Relaxed structures from a DFT study of C on N's site in ScAl7N8 (Cm)

They can include metastable forms and reference structures, such as a clean host or a free molecule. Learned potentials proposed many of the starting structures, and made any amorphous part.

A periodic cell (Al28CN31Sc4, atomic moments summing to 0.7 μB), relaxed in r2SCAN:
64
Lattice="-5.0116 6.3218 5.4805 5.0116 6.3218 -5.4805 -5.0257 6.3218 -5.484" pbc="T T T"
Al -0.002 11.03 -8.216
N -0.627 9.46 -7.414
Al -2.501 9.457 -7.318
Al -2.463 12.639 -7.315
N -0.536 12.638 -7.305
N -2.94 6.317 -5.471
N 1.984 6.317 -5.457
Al -4.986 9.477 -5.455
N -3.033 9.474 -5.463
Sc -0.008 9.48 -5.48
N 2.067 9.484 -5.482
N -2.972 12.639 -5.49
Al -4.985 15.8 -5.455
N -3.031 15.803 -5.463
Al 0.032 6.317 -5.432
N -0.582 7.812 -4.472
Al -2.471 7.883 -4.518
Al 2.564 7.92 -4.545
N -5.599 7.991 -4.5
N -5.6 10.976 -4.499
Al -2.481 11.076 -4.539
N -0.598 11.148 -4.491
Al -2.481 14.201 -4.538
N -5.6 14.302 -4.499
N -5.6 17.286 -4.501
N -3.115 4.71 -2.722
Al 0.09 4.671 -2.726
N 1.984 4.721 -2.731
Al -5.013 7.925 -2.735
N -3.114 7.923 -2.723
N 1.983 7.912 -2.731
Al 0.088 7.961 -2.726
Al -4.982 11.049 -2.737
N -3.078 11.046 -2.724
Al 0.032 11.096 -2.734
Al -4.983 14.226 -2.736
N -3.079 14.23 -2.724
C -0.654 6.315 -2.028
N -5.638 9.494 -1.933
N -0.628 12.639 -1.931
N -0.516 3.114 -1.818
Al -2.438 3.156 -1.828
Al -2.602 6.316 -1.82
Al -7.512 9.497 -1.837
Al -2.438 9.475 -1.828
N -0.517 9.519 -1.818
Al -7.447 12.638 -1.818
N -5.533 12.638 -1.81
Al -2.51 12.638 -1.839
Sc -0.029 6.317 -0.051
Al -5.009 6.316 0.033
N -3.065 6.317 0.042
Sc -5.021 9.476 0.002
N -2.947 9.471 -0.002
Sc -10.028 12.639 -0.002
Al -2.461 4.725 0.948
Al -2.462 7.908 0.947
Al -2.45 11.035 0.935
N -5.609 7.806 0.989
Al -7.484 11.073 0.964
N -5.595 11.143 1.008
Al -4.98 7.86 2.745
N -3.069 4.758 2.76
N -3.069 7.874 2.76

A periodic cell (Al28CN31Sc4, charge +2, atomic moments summing to 0.6 μB), relaxed in r2SCAN:
64
Lattice="-5.0116 6.3218 5.4805 5.0116 6.3218 -5.4805 -5.0257 6.3218 -5.484" pbc="T T T"
Al -0.045 11.005 -8.225
N -0.594 9.408 -7.45
Al -2.43 9.379 -7.299
Al -2.421 12.631 -7.298
N -0.511 12.636 -7.3
N -2.952 6.336 -5.46
N -3.046 9.492 -5.484
N 2.096 9.481 -5.471
Sc 0.034 9.581 -5.535
N -3.032 12.65 -5.512
Al -4.951 15.782 -5.461
N 1.976 6.312 -5.443
Al 0.057 6.455 -5.443
Al -4.985 9.453 -5.408
N -2.966 15.843 -5.437
N -0.594 7.939 -4.568
N -5.58 14.252 -4.559
Al -2.481 7.934 -4.546
Al 2.554 7.919 -4.526
N -5.57 11.016 -4.523
Al -2.494 11.092 -4.55
N -0.6 11.211 -4.501
Al -2.479 14.191 -4.543
N -5.578 17.271 -4.529
N -5.62 8 -4.441
N -0.65 5.198 -3.996
Al 0.039 8.001 -2.856
Al -4.966 14.177 -2.77
N -3.158 4.674 -2.687
N 2.1 4.676 -2.706
C -0.725 5.999 -2.666
Al -5.009 7.947 -2.695
N -3.114 7.949 -2.743
N 1.919 7.871 -2.704
N -3.077 11.041 -2.73
Al -4.971 11.051 -2.735
Al 0.02 11.063 -2.741
N -3.067 14.201 -2.736
Al 0.309 4.407 -2.566
Al -2.724 6.324 -1.922
N -5.631 9.507 -1.868
N -0.628 12.596 -1.925
N -0.517 3.002 -1.765
Al -2.445 3.112 -1.819
N -0.544 9.442 -1.808
Al -7.518 9.488 -1.832
Al -2.486 9.486 -1.809
Al -7.456 12.608 -1.816
N -5.538 12.605 -1.775
Al -2.508 12.618 -1.845
Sc -0.09 6.291 -0.199
Sc -0.011 0.022 0.007
N -2.967 6.324 -0.037
Al -4.964 6.358 0.018
N -3.037 9.493 0.023
Sc -5.124 9.638 0.101
Al -2.439 4.726 0.943
Al -2.459 7.92 0.93
Al -2.425 11.032 0.926
N -5.577 7.863 0.961
Al -7.607 11.128 1.021
N -3.074 4.733 2.748
Al -4.964 7.791 2.74
N -3.055 7.842 2.744

A periodic cell (Al28CN31Sc4, charge +5), relaxed in r2SCAN:
64
Lattice="-5.0116 6.3218 5.4805 5.0116 6.3218 -5.4805 -5.0257 6.3218 -5.484" pbc="T T T"
Al -0.032 10.956 -8.173
N -0.6 9.411 -7.35
Al -2.46 9.407 -7.275
N -0.401 12.635 -7.252
Al -2.366 12.634 -7.242
N -3 6.313 -5.45
N 2.072 6.313 -5.46
N -3.033 12.634 -5.486
Sc -0.097 9.4 -5.41
Al -4.963 9.496 -5.418
N -2.988 9.455 -5.431
N 1.982 9.451 -5.429
Al -4.962 15.773 -5.419
N -2.987 15.814 -5.43
Al -2.737 7.867 -4.487
Al 2.609 7.93 -4.529
N -5.559 8.019 -4.465
N -5.603 11.005 -4.513
Al -2.496 11.08 -4.512
N -0.599 11.109 -4.476
Al -2.496 14.189 -4.512
N -5.603 14.265 -4.513
N -5.559 17.249 -4.465
N -0.564 5.152 -4.271
N -0.564 7.472 -4.271
C -0.565 6.312 -3.563
Al -4.967 11.06 -2.754
Al -4.967 14.208 -2.754
Al 0.25 4.514 -2.663
N -3.116 4.706 -2.673
N 2.048 4.733 -2.674
N -3.116 7.92 -2.674
N 2.047 7.892 -2.673
Al -5.044 7.991 -2.693
Al 0.249 8.111 -2.663
N -3.076 11.042 -2.709
Al 0.04 11.089 -2.714
N -3.075 14.227 -2.708
N -5.612 9.536 -1.869
Al -2.463 12.634 -1.889
N -0.607 12.635 -1.944
Al -2.492 3.138 -1.778
N -0.541 3.164 -1.765
Al -3.204 6.313 -1.771
Al -7.473 9.54 -1.795
Al -2.493 9.488 -1.778
N -0.542 9.461 -1.766
Al -7.486 12.634 -1.81
N -5.56 12.635 -1.846
Al -4.78 12.634 -0.215
Sc -0.122 6.313 -0.084
Sc -0.078 12.634 0
Al -5.004 6.313 0.146
N -3.016 6.312 0.065
Sc -5.108 9.547 0.071
N -3.029 9.496 0.052
Al -2.489 4.701 0.98
N -5.611 7.839 1.005
Al -2.488 7.923 0.98
Al -2.402 11.018 0.951
Al -7.749 11.081 0.993
N -3.078 4.741 2.785
Al -4.97 7.859 2.765
N -3.077 7.885 2.785

A periodic cell (Al28CN31Sc4, charge +4, atomic moments summing to 0.6 μB), relaxed in r2SCAN:
64
Lattice="-5.0116 6.3218 5.4805 5.0116 6.3218 -5.4805 -5.0257 6.3218 -5.484" pbc="T T T"
Al -0.029 10.965 -8.179
Al -2.47 9.414 -7.276
N -0.606 9.412 -7.349
N -0.432 12.635 -7.269
Al -2.373 12.634 -7.25
N -2.995 6.313 -5.456
Sc 4.962 6.312 -5.458
N -3.033 12.635 -5.486
N 2.04 6.313 -5.445
Sc -0.093 9.384 -5.402
Al -4.956 9.489 -5.411
N -2.989 9.456 -5.429
N 1.987 9.456 -5.434
Al -4.956 15.779 -5.411
N -2.989 15.813 -5.429
Al -2.628 7.859 -4.49
Al 2.595 7.926 -4.527
N -5.584 8.019 -4.466
N -5.591 11.016 -4.512
Al -2.489 11.082 -4.515
N -0.586 11.113 -4.485
Al -2.489 14.187 -4.515
N -5.591 14.253 -4.512
N -5.584 17.25 -4.466
N -0.623 5.1 -4.273
N -0.623 7.525 -4.273
C -0.756 6.313 -3.432
Al 0.229 4.536 -2.696
N -3.131 4.682 -2.689
N 2.032 4.734 -2.674
N -3.13 7.944 -2.689
N 2.032 7.891 -2.673
Al -5.04 7.982 -2.698
Al 0.229 8.089 -2.697
N -3.07 11.045 -2.708
Al -4.964 11.065 -2.743
Al 0.041 11.094 -2.717
Al -4.965 14.204 -2.743
N -3.07 14.224 -2.708
N -5.617 9.535 -1.869
Al -2.479 12.635 -1.861
N -0.614 12.635 -1.929
Al -2.486 3.135 -1.779
N -0.533 3.171 -1.769
Al -3.048 6.313 -1.833
Al -7.481 9.534 -1.796
Al -2.485 9.491 -1.778
N -0.533 9.455 -1.769
Al -7.478 12.634 -1.803
N -5.547 12.634 -1.806
Sc -0.11 6.312 -0.111
Al -4.831 12.634 -0.113
N -2.988 6.313 0.021
N -3.024 9.491 0.047
Al -4.997 6.313 0.101
Sc -5.105 9.564 0.079
Al -2.475 4.703 0.967
N -5.598 7.835 0.995
Al -2.475 7.922 0.968
Al -2.417 11.021 0.953
Al -7.64 11.088 0.99
N -3.072 4.746 2.774
Al -4.971 7.854 2.763
N -3.072 7.88 2.775

A periodic cell (Al28CN31Sc4, charge -1), relaxed in r2SCAN:
64
Lattice="-5.0116 6.3218 5.4805 5.0116 6.3218 -5.4805 -5.0257 6.3218 -5.484" pbc="T T T"
Al 0.016 11.058 -8.215
N -0.63 9.481 -7.431
Al -2.509 9.495 -7.334
N -0.525 12.634 -7.265
Al -2.438 12.658 -7.311
Al -2.517 15.797 -7.33
Al -0.011 6.328 -5.46
Al -4.973 9.475 -5.473
N -3 9.52 -5.485
Sc -0.043 9.474 -5.48
N 2.026 9.489 -5.492
N -2.948 12.654 -5.481
Al -4.994 15.803 -5.451
N -3.04 15.804 -5.465
Al 2.577 7.901 -4.552
N -0.63 7.809 -4.488
C -5.546 7.938 -4.531
Al -2.541 7.892 -4.536
N -5.606 10.988 -4.507
Al -2.46 11.091 -4.538
N -0.582 11.157 -4.486
Al -2.462 14.214 -4.537
N -5.607 14.311 -4.498
N -5.62 17.266 -4.48
N -3.085 4.737 -2.728
Al 0.032 4.774 -2.742
N 1.94 4.769 -2.726
Al -4.976 7.907 -2.734
N -3.054 7.924 -2.685
Al 0.011 7.887 -2.74
N 1.913 7.889 -2.721
Al -4.995 11.032 -2.747
N -3.085 11.048 -2.73
Al 0.03 11.086 -2.734
Al -4.986 14.245 -2.742
N -3.081 14.247 -2.729
N -0.649 12.644 -1.972
N -0.525 3.191 -1.852
N -0.63 6.323 -1.937
N -5.647 9.49 -1.916
Al -2.441 3.17 -1.82
Al -2.509 6.325 -1.834
Al -2.434 9.491 -1.817
N -0.519 9.492 -1.818
Al -7.448 12.643 -1.839
N -5.539 12.645 -1.846
Al -2.522 12.648 -1.838
Al -4.98 6.32 0.043
N -3.028 6.322 0.026
Sc 0.006 6.324 -0.006
Sc -5.013 9.487 0.005
N -2.941 9.486 0.006
N -7.922 12.628 -0.02
N -3.086 12.631 0.001
Sc 0.033 12.584 -0.039
Al -2.461 4.712 0.937
Al -2.461 7.918 0.947
Al -7.475 11.077 0.942
Al -2.465 11.067 0.94
N -5.594 7.814 0.99
N -5.601 11.156 0.988
N -3.071 4.754 2.753
Al -4.995 7.894 2.759
N -3.079 7.894 2.759

A periodic cell (Al28CN31Sc4, charge +1), relaxed in r2SCAN:
64
Lattice="-5.0116 6.3218 5.4805 5.0116 6.3218 -5.4805 -5.0257 6.3218 -5.484" pbc="T T T"
Al 0.044 11.053 -8.241
N -0.603 9.466 -7.516
Al -2.451 9.477 -7.433
Al -2.479 12.636 -7.3
N -0.537 12.632 -7.301
Al -2.527 15.782 -7.267
Al -4.734 9.464 -5.758
Al 0.032 6.323 -5.471
N 2.002 6.338 -5.459
N -3.039 6.356 -5.481
N -2.871 9.494 -5.539
Sc -0.161 9.474 -5.514
N 1.896 9.475 -5.549
N -3.045 12.597 -5.475
Al -4.992 15.805 -5.455
N -3.056 15.796 -5.434
N -0.581 7.781 -4.464
Al -2.461 7.868 -4.514
Al 2.398 7.983 -4.531
Al -2.438 11.091 -4.519
N -0.57 11.164 -4.451
Al -2.507 14.18 -4.549
N -5.579 14.25 -4.535
N -5.583 17.353 -4.529
C -5.671 8.518 -4.407
N -5.673 10.421 -4.42
Al 0.031 4.793 -2.779
N 1.94 4.756 -2.751
Al -4.965 14.209 -2.765
N -3.072 4.737 -2.732
N -3.054 7.9 -2.688
Al 0.016 7.878 -2.683
N 1.91 7.889 -2.692
N -3.087 11.031 -2.721
Al 0.035 11.071 -2.68
N -3.069 14.209 -2.732
Al -4.955 7.958 -2.608
Al -4.984 10.941 -2.644
N -0.519 3.169 -1.946
N -0.598 6.298 -1.861
N -5.556 12.609 -1.864
N -0.605 12.647 -1.87
Al -2.471 3.152 -1.847
Al -2.489 6.294 -1.828
N -5.649 9.463 -1.774
Al -2.425 9.473 -1.799
N -0.531 9.48 -1.806
Al -7.492 12.63 -1.823
Al -2.502 12.639 -1.838
Al -4.957 6.29 0.032
N -2.968 6.261 0.044
N -2.928 9.471 0.023
Sc -0.105 0.192 0.09
Sc -0.1 6.149 0.089
Sc -5.013 9.476 0.121
Al -2.439 7.889 0.938
Al -7.524 11.095 0.929
Al -2.441 11.058 0.933
Al -2.579 4.602 0.956
N -5.628 7.745 0.974
N -5.637 11.204 0.973
Al -4.988 7.844 2.711
N -3.077 7.872 2.735
N -3.07 4.721 2.779

A periodic cell (Al28CN31Sc4, charge +1, atomic moments summing to 1.3 μB), relaxed in r2SCAN:
64
Lattice="-5.0116 6.3218 5.4805 5.0116 6.3218 -5.4805 -5.0257 6.3218 -5.484" pbc="T T T"
Al 0.029 11.034 -8.223
Al -2.495 9.479 -7.359
N -0.621 9.475 -7.437
Al -2.456 12.625 -7.292
N -0.535 12.605 -7.273
Al -2.536 15.799 -7.316
Al -4.904 9.593 -5.574
N -2.978 6.333 -5.486
Al 0.01 6.315 -5.476
N -2.978 9.498 -5.49
Sc -0.033 9.495 -5.497
N 2.08 9.461 -5.473
N -2.956 12.641 -5.474
Al -4.985 15.812 -5.459
N -3.033 15.806 -5.464
N -0.568 7.811 -4.5
Al -2.459 7.892 -4.549
Al 2.372 7.874 -4.495
C -5.638 8.152 -4.471
N -5.592 10.978 -4.516
Al -2.452 11.09 -4.53
N -0.575 11.154 -4.475
Al -2.469 14.209 -4.538
N -5.608 14.331 -4.498
N -5.597 17.314 -4.51
Al 0.032 4.777 -2.765
N -3.081 4.718 -2.726
N 1.943 4.755 -2.737
N -3.082 7.901 -2.733
Al -0.002 7.885 -2.718
N 1.904 7.875 -2.683
Al -4.982 11.039 -2.749
N -3.079 11.044 -2.728
Al 0.037 11.074 -2.721
Al -4.983 14.233 -2.744
N -3.073 14.229 -2.725
Al -4.973 7.87 -2.602
N -5.654 9.468 -1.953
N -0.514 3.18 -1.873
N -0.635 6.318 -1.942
Al -2.509 12.638 -1.853
N -0.618 12.643 -1.924
Al -2.43 3.15 -1.844
Al -2.509 6.297 -1.838
Al -2.443 9.488 -1.824
N -0.531 9.482 -1.819
Al -7.463 12.641 -1.834
N -5.543 12.635 -1.836
Sc -0.02 0.03 0
Al -4.972 6.31 0.05
N -3.024 6.311 0.016
Sc -0.001 6.348 -0.008
Sc -5.034 9.488 0.004
N -2.96 9.477 -0.006
N -3.03 12.626 0.009
Al -2.463 7.913 0.939
Al -2.458 11.034 0.938
Al -7.495 11.081 0.939
Al -2.451 4.728 0.951
N -5.596 7.804 0.983
N -5.612 11.167 0.969
Al -4.972 7.884 2.736
N -3.066 4.745 2.756
N -3.07 7.884 2.75

A periodic cell (Al28CN31Sc4, charge +3), relaxed in r2SCAN:
64
Lattice="-5.0116 6.3218 5.4805 5.0116 6.3218 -5.4805 -5.0257 6.3218 -5.484" pbc="T T T"
Al 0.051 10.997 -8.253
N -0.617 9.452 -7.486
Al -2.47 9.449 -7.407
Al -2.499 12.594 -7.297
N -0.539 12.604 -7.335
Al -2.658 15.76 -7.346
Al -4.758 9.507 -5.617
N 1.925 9.494 -5.555
N -3.048 6.322 -5.476
N -2.913 9.461 -5.482
Sc -0.132 9.465 -5.513
N -3.024 12.587 -5.468
Al -4.957 15.772 -5.47
N -2.987 15.782 -5.485
Al 0.092 6.315 -5.434
N 2.107 6.396 -5.413
Sc 4.896 6.386 -5.431
Al -2.486 14.17 -4.552
Al -2.426 7.829 -4.54
N -0.56 7.758 -4.471
Al -2.42 11.089 -4.516
N -0.56 11.166 -4.476
N -5.595 14.262 -4.535
N -5.584 17.289 -4.546
Al 2.342 8.077 -4.43
N -5.674 10.6 -4.385
C -5.997 9.229 -3.768
N -3.061 4.702 -2.753
Al 0.046 4.713 -2.766
Al -4.969 14.218 -2.762
N 1.941 4.715 -2.74
Al -0.021 7.822 -2.682
N 1.856 7.825 -2.651
N -2.991 7.873 -2.71
N -3.045 11.043 -2.702
Al -4.89 11.106 -2.676
Al 0.026 11.064 -2.703
N -3.067 14.204 -2.745
Al -4.807 7.783 -2.621
N -5.7 9.389 -2.267
N -0.601 6.232 -1.88
N -0.587 12.636 -1.896
Al -2.472 3.129 -1.843
N -0.52 3.098 -1.81
Al -2.465 6.237 -1.83
Al -2.395 9.474 -1.799
N -0.508 9.456 -1.815
Al -7.494 12.624 -1.821
N -5.536 12.612 -1.809
Al -2.468 12.666 -1.828
Sc -5.118 9.463 -0.106
Al -4.952 6.299 0.03
N -2.996 6.288 0.012
N -3.021 9.476 -0.02
Sc -0.088 6.19 0.068
Al -2.624 4.668 0.939
N -5.591 7.807 0.944
Al -2.472 7.909 0.922
Al -2.463 11.029 0.938
Al -7.493 11.072 0.922
N -5.58 11.121 0.946
Al -4.957 7.85 2.709
N -3.061 7.859 2.733
N -3.085 4.731 2.763

A periodic cell (Al28CN31Sc4, atomic moments summing to 0.7 μB), relaxed in r2SCAN:
64
Lattice="-5.0116 6.3218 5.4805 5.0116 6.3218 -5.4805 -5.0257 6.3218 -5.484" pbc="T T T"
Al 0.023 11.033 -8.213
N -0.63 9.465 -7.438
Al -2.503 9.475 -7.348
Al -2.45 12.633 -7.302
N -0.528 12.603 -7.259
Al -2.528 15.779 -7.323
N -2.98 6.319 -5.48
Al -0.005 6.307 -5.465
Sc 4.973 6.36 -5.453
Al -4.923 9.512 -5.53
N -2.982 9.495 -5.484
Sc -0.063 9.479 -5.482
N 2.008 9.474 -5.487
N -2.963 12.635 -5.476
N -3.039 15.794 -5.461
Al -4.991 15.802 -5.449
N -0.602 7.792 -4.488
Al -2.493 7.88 -4.527
Al 2.453 7.885 -4.543
N -5.608 10.942 -4.506
Al -2.461 11.083 -4.527
N -0.586 11.151 -4.46
Al -2.473 14.199 -4.534
N -5.608 14.31 -4.495
N -5.607 17.297 -4.497
C -5.633 8.069 -4.444
Al 0.028 4.761 -2.751
N -3.084 4.716 -2.721
N 1.938 4.749 -2.73
Al -4.941 7.867 -2.653
N -3.043 7.898 -2.688
Al 0.001 7.873 -2.722
N 1.901 7.87 -2.707
Al -4.996 11.014 -2.739
N -3.088 11.031 -2.722
Al 0.034 11.071 -2.71
Al -4.989 14.224 -2.738
N -3.081 14.222 -2.722
N -0.525 3.169 -1.858
N -0.624 6.302 -1.926
N -5.65 9.452 -1.93
N -0.631 12.635 -1.92
Al -2.448 3.148 -1.819
Al -2.499 6.295 -1.824
Al -2.432 9.476 -1.809
N -0.523 9.477 -1.809
Al -7.472 12.631 -1.824
N -5.555 12.623 -1.837
Al -2.52 12.628 -1.84
N -3.024 6.304 0.031
Sc -0.009 6.31 0.009
Sc -5.031 9.475 0.013
N -2.956 9.47 0.009
N -3.073 12.61 0.004
Al -4.976 6.3 0.056
Al -2.473 4.693 0.946
Al -2.464 7.904 0.949
Al -2.466 11.04 0.943
Al -7.501 11.073 0.944
N -5.601 7.796 0.992
N -5.621 11.151 0.982
N -3.07 4.736 2.763
Al -4.989 7.874 2.752
N -3.081 7.877 2.759

A periodic cell (Al28CN31Sc4, charge +2, atomic moments summing to 0.6 μB), relaxed in r2SCAN:
64
Lattice="-5.0116 6.3218 5.4805 5.0116 6.3218 -5.4805 -5.0257 6.3218 -5.484" pbc="T T T"
Al 0.049 11.058 -8.25
Al -2.428 9.475 -7.455
N -0.587 9.471 -7.523
Al -2.491 12.62 -7.283
N -0.551 12.631 -7.305
Al -2.536 15.792 -7.248
Al -4.672 9.507 -5.84
Al 0.033 6.326 -5.475
N -3.044 6.363 -5.483
N -2.838 9.49 -5.546
Sc -0.152 9.48 -5.526
N 1.939 9.452 -5.534
N -3.055 12.588 -5.466
Al -4.995 15.808 -5.455
N 2.023 6.35 -5.446
N -3.062 15.798 -5.428
N -0.557 7.791 -4.461
Al -2.439 7.867 -4.526
Al 2.305 7.963 -4.48
Al -2.427 11.094 -4.513
N -0.555 11.159 -4.452
Al -2.512 14.179 -4.549
N -5.579 14.25 -4.537
N -5.578 17.369 -4.538
C -5.694 8.778 -4.403
N -5.649 10.338 -4.413
Al 0.026 4.809 -2.791
N 1.937 4.754 -2.752
Al -4.956 14.21 -2.771
N -3.073 4.736 -2.729
N -3.103 7.907 -2.722
Al 0.009 7.883 -2.665
N 1.908 7.885 -2.659
N -3.089 11.039 -2.719
Al 0.032 11.068 -2.673
N -3.065 14.207 -2.731
Al -4.976 10.957 -2.614
Al -4.996 7.959 -2.546
N -0.521 3.173 -1.974
Al -2.466 3.148 -1.86
N -0.611 6.306 -1.86
N -5.554 12.616 -1.863
N -0.598 12.648 -1.859
Al -2.502 6.294 -1.837
N -5.656 9.478 -1.763
Al -2.436 9.479 -1.803
N -0.542 9.479 -1.806
Al -7.493 12.637 -1.826
Al -2.495 12.646 -1.837
Al -4.957 6.292 0.035
N -2.964 6.253 0.04
N -2.932 9.472 0.019
Sc -0.1 0.2 0.088
Sc -0.111 6.15 0.092
Sc -5.015 9.48 0.138
Al -2.438 7.89 0.932
Al -7.53 11.096 0.93
Al -2.435 11.056 0.932
Al -2.602 4.61 0.968
N -5.632 7.74 0.972
N -5.642 11.216 0.966
Al -4.983 7.838 2.702
N -3.074 7.874 2.729
N -3.069 4.72 2.784

A periodic cell (Al28CN31Sc4, charge +5), relaxed in r2SCAN:
64
Lattice="-5.0116 6.3218 5.4805 5.0116 6.3218 -5.4805 -5.0257 6.3218 -5.484" pbc="T T T"
Al 0.062 11.021 -8.278
Al -2.444 9.46 -7.469
N -0.604 9.482 -7.535
Al -2.737 15.78 -7.351
Al -2.492 12.597 -7.32
N -0.542 12.615 -7.337
Al -4.646 9.562 -5.726
Sc -0.194 9.494 -5.579
N -3.027 6.345 -5.472
N 1.948 9.447 -5.49
N -2.816 9.459 -5.503
N -3.014 12.59 -5.482
Al -4.963 15.795 -5.467
N -2.982 15.786 -5.504
Sc 4.899 6.427 -5.421
Al -2.491 14.182 -4.553
N -5.592 14.282 -4.55
N -5.585 17.326 -4.57
Al -2.355 7.823 -4.545
N -0.413 7.761 -4.482
Al 1.858 7.874 -4.542
Al -2.366 11.118 -4.525
N -0.467 11.184 -4.479
N -5.475 10.577 -4.348
C -5.568 9.408 -3.699
Al 0.047 4.729 -2.784
N 1.94 4.727 -2.766
Al -4.956 14.25 -2.783
N -3.059 4.701 -2.74
N -2.971 7.877 -2.737
N 1.907 7.85 -2.701
N -2.992 11.06 -2.721
Al 0.012 11.086 -2.665
N -3.061 14.215 -2.743
Al -4.776 7.759 -2.577
Al -0.013 7.837 -2.638
Al -4.814 11.236 -2.63
N -5.633 9.455 -2.323
N -0.586 6.248 -1.885
N -0.576 12.662 -1.878
Al -2.465 3.13 -1.822
N -0.515 3.117 -1.82
Al -2.449 6.234 -1.842
Al -2.38 9.483 -1.805
N -0.492 9.467 -1.814
Al -7.508 12.655 -1.834
N -5.566 12.668 -1.822
Al -2.45 12.681 -1.84
Sc -5.126 9.47 -0.082
Al -4.969 6.347 0.01
N -2.997 6.301 -0.01
N -3.034 9.464 -0.044
Al -4.992 12.566 -0.005
N -3.009 12.616 -0.009
Sc -0.088 6.224 0.062
Al -2.928 4.705 0.933
N -5.604 7.82 0.943
Al -2.471 7.916 0.908
Al -2.473 11.014 0.907
Al -7.516 11.069 0.929
N -5.619 11.109 0.95
Al -4.955 7.866 2.7
N -3.066 7.874 2.711
N -3.084 4.748 2.772

A periodic cell (Al28CN31Sc4, charge +4, atomic moments summing to 0.6 μB), relaxed in r2SCAN:
64
Lattice="-5.0116 6.3218 5.4805 5.0116 6.3218 -5.4805 -5.0257 6.3218 -5.484" pbc="T T T"
Al 0.05 11 -8.253
N -0.613 9.459 -7.483
Al -2.464 9.446 -7.416
Al -2.498 12.588 -7.298
N -0.547 12.598 -7.323
Al -2.7 15.769 -7.331
Al -4.744 9.558 -5.669
N -3.044 6.324 -5.471
Al 0.053 6.29 -5.451
N -2.916 9.454 -5.484
Sc -0.127 9.477 -5.523
N 1.967 9.463 -5.509
N -3.029 12.588 -5.471
Al -4.964 15.777 -5.464
N -2.989 15.778 -5.483
N 2.06 6.335 -5.447
Sc 4.902 6.389 -5.429
Al -2.411 7.829 -4.543
N -0.526 7.762 -4.476
Al 2.178 7.95 -4.493
Al -2.416 11.091 -4.521
N -0.552 11.165 -4.475
Al -2.487 14.168 -4.547
N -5.598 14.273 -4.53
N -5.588 17.297 -4.548
N -5.65 10.601 -4.362
C -5.832 9.305 -3.729
Al 0.045 4.721 -2.775
Al -4.968 14.228 -2.759
N -3.064 4.696 -2.739
N 1.94 4.714 -2.744
Al -0.016 7.828 -2.676
N 1.888 7.837 -2.678
N -2.999 7.868 -2.72
N -3.034 11.041 -2.709
Al 0.022 11.065 -2.699
Al -4.867 11.155 -2.654
N -3.067 14.202 -2.738
Al -4.804 7.767 -2.564
N -5.687 9.414 -2.29
N -0.594 6.241 -1.883
N -0.584 12.637 -1.888
Al -2.468 3.123 -1.838
N -0.525 3.105 -1.821
Al -2.46 6.233 -1.832
Al -2.393 9.47 -1.802
N -0.5 9.454 -1.814
Al -7.503 12.63 -1.823
N -5.552 12.63 -1.81
Al -2.464 12.66 -1.838
Sc -5.122 9.464 -0.092
Al -4.953 6.301 0.037
N -2.989 6.281 0.011
N -3.027 9.463 -0.028
Sc -0.09 6.215 0.068
Al -2.652 4.681 0.945
N -5.594 7.805 0.945
Al -2.475 7.907 0.924
Al -2.469 11.007 0.933
Al -7.506 11.066 0.932
N -5.599 11.116 0.949
Al -4.957 7.851 2.708
N -3.065 7.86 2.731
N -3.084 4.729 2.764

A periodic cell (Al28CN31Sc4, charge +5), relaxed in r2SCAN:
64
Lattice="-5.0116 6.3218 5.4805 5.0116 6.3218 -5.4805 -5.0257 6.3218 -5.484" pbc="T T T"
Al 0.055 11.017 -8.278
Al -2.453 9.46 -7.456
N -0.609 9.481 -7.519
Al -2.493 12.595 -7.318
N -0.543 12.609 -7.331
Al -2.773 15.78 -7.348
Al -4.686 9.568 -5.725
Sc -0.161 9.503 -5.565
N -3.03 6.342 -5.472
N 1.973 9.444 -5.487
N -2.861 9.461 -5.503
N -3.023 12.596 -5.484
Al -4.967 15.795 -5.466
N -2.984 15.785 -5.503
Sc 4.901 6.418 -5.43
Al -2.369 7.835 -4.555
Al -2.489 14.18 -4.554
N -5.589 17.322 -4.569
N -0.435 7.771 -4.488
Al 1.883 7.87 -4.545
Al -2.391 11.113 -4.533
N -0.515 11.183 -4.482
N -5.595 14.288 -4.544
N -5.545 10.601 -4.351
C -5.591 9.411 -3.703
Al 0.046 4.73 -2.789
N 1.939 4.727 -2.767
Al -4.96 14.252 -2.777
N -3.065 4.698 -2.743
Al -0.019 7.836 -2.653
N 1.906 7.848 -2.704
N -2.974 7.874 -2.739
N -3.007 11.057 -2.724
Al 0.016 11.09 -2.693
N -3.062 14.213 -2.744
Al -4.775 7.75 -2.571
Al -4.824 11.242 -2.632
N -5.622 9.451 -2.337
N -0.589 6.249 -1.893
N -0.579 12.658 -1.888
Al -2.464 3.129 -1.832
N -0.521 3.117 -1.833
Al -2.45 6.23 -1.847
Al -2.38 9.482 -1.811
N -0.483 9.47 -1.821
Al -7.514 12.654 -1.832
N -5.574 12.67 -1.821
Al -2.455 12.675 -1.843
Sc -5.129 9.469 -0.086
Al -4.955 6.327 0.02
N -2.981 6.287 -0.006
N -3.035 9.46 -0.049
Al -4.996 12.578 -0.004
N -3.01 12.612 -0.009
Sc -0.085 6.239 0.053
Al -2.777 4.693 0.934
N -5.599 7.813 0.938
Al -2.471 7.914 0.908
Al -2.476 11.009 0.907
Al -7.516 11.069 0.928
N -5.618 11.112 0.944
Al -4.953 7.864 2.695
N -3.065 7.874 2.712
N -3.079 4.746 2.759
